Relaxed structures: Fm-3m TiC(100) on Cmc21 MoP2(010)

5 cells of TiC(100) on 3 of MoP2(010), with [011] along [100]; the film is strained by +3.2% and −2.1% in the plane and −0.1% along its normal. The learned potential PET-MAD placed the film on the substrate, for up to three pairs of terminations. DFT then relaxed up to 6 Å on each side of the interface, with the rest of the substrate held and the rest of the film rigid, and the same atoms of each slab alone.

The strained slab of Fm-3m TiC(100) alone (30 C and 30 Ti atoms), relaxed in r2SCAN+rVV10:
60
Lattice="3.1557 0 0 0 14.9702 0 0 0 24" pbc="T T F"
C 1.575 1.722 6.584
C 1.575 4.716 6.584
C 1.575 7.71 6.584
C 1.575 10.704 6.584
C 1.575 13.698 6.584
Ti 3.153 0.225 6.684
Ti 3.153 3.219 6.684
Ti 3.153 6.213 6.684
Ti 3.153 9.207 6.684
Ti 3.153 12.201 6.684
C 3.153 0.225 8.752
Ti 1.575 1.722 8.784
C 3.153 3.219 8.752
Ti 1.575 4.717 8.784
C 3.153 6.213 8.752
Ti 1.575 7.711 8.784
C 3.153 9.207 8.752
Ti 1.575 10.705 8.784
C 3.153 12.201 8.752
Ti 1.575 13.699 8.784
Ti 3.153 0.225 10.925
C 1.575 1.722 10.91
Ti 3.153 3.219 10.925
C 1.575 4.715 10.91
Ti 3.153 6.213 10.925
C 1.575 7.71 10.91
Ti 3.153 9.207 10.925
C 1.575 10.704 10.91
Ti 3.153 12.201 10.925
C 1.575 13.698 10.91
C 3.154 0.223 13.083
Ti 1.575 1.723 13.075
C 3.154 3.217 13.083
Ti 1.575 4.717 13.075
C 3.154 6.211 13.083
Ti 1.575 7.711 13.075
C 3.154 9.205 13.083
Ti 1.575 10.705 13.075
C 3.154 12.199 13.083
Ti 1.575 13.699 13.075
Ti 3.154 0.226 15.214
C 1.575 1.72 15.231
Ti 3.154 3.22 15.214
C 1.575 4.714 15.231
Ti 3.154 6.214 15.214
C 1.575 7.708 15.231
Ti 3.154 9.208 15.214
C 1.575 10.702 15.231
Ti 3.154 12.202 15.214
C 1.575 13.696 15.231
Ti 1.575 1.722 17.298
Ti 1.575 4.716 17.298
Ti 1.575 7.71 17.298
Ti 1.575 10.704 17.298
Ti 1.575 13.698 17.298
C 3.154 0.224 17.397
C 3.154 3.218 17.397
C 3.154 6.212 17.397
C 3.154 9.206 17.397
C 3.154 12.2 17.397
